Relaxed surfaces of Th5N6H2 (R-3m)

Miller indices refer to the conventional cell with roughly a = 3.9 Å, c = 47.0 Å. A slab's termination, or an adsorbate's site, needn't be the most stable one. Unless it was free, the lattice is the bulk crystal's, which may come from another functional.

A (0001) slab (2 H, 6 N and 5 Th atoms), relaxed in r2SCAN:
13
Lattice="3.9292 0 0 -1.9646 3.4028 0 0 0 29.9027" pbc="T T F"
H 0 0 7.854
Th 0 2.269 8.973
N 1.965 1.134 9.535
N 0 2.269 11.365
Th 1.965 1.134 11.932
N 0 0 13.773
Th 0 2.269 14.951
N 1.965 1.134 16.13
Th 0 0 17.971
N 0 2.269 18.538
N 0 0 20.367
Th 0 2.269 20.93
H 1.965 1.134 22.049
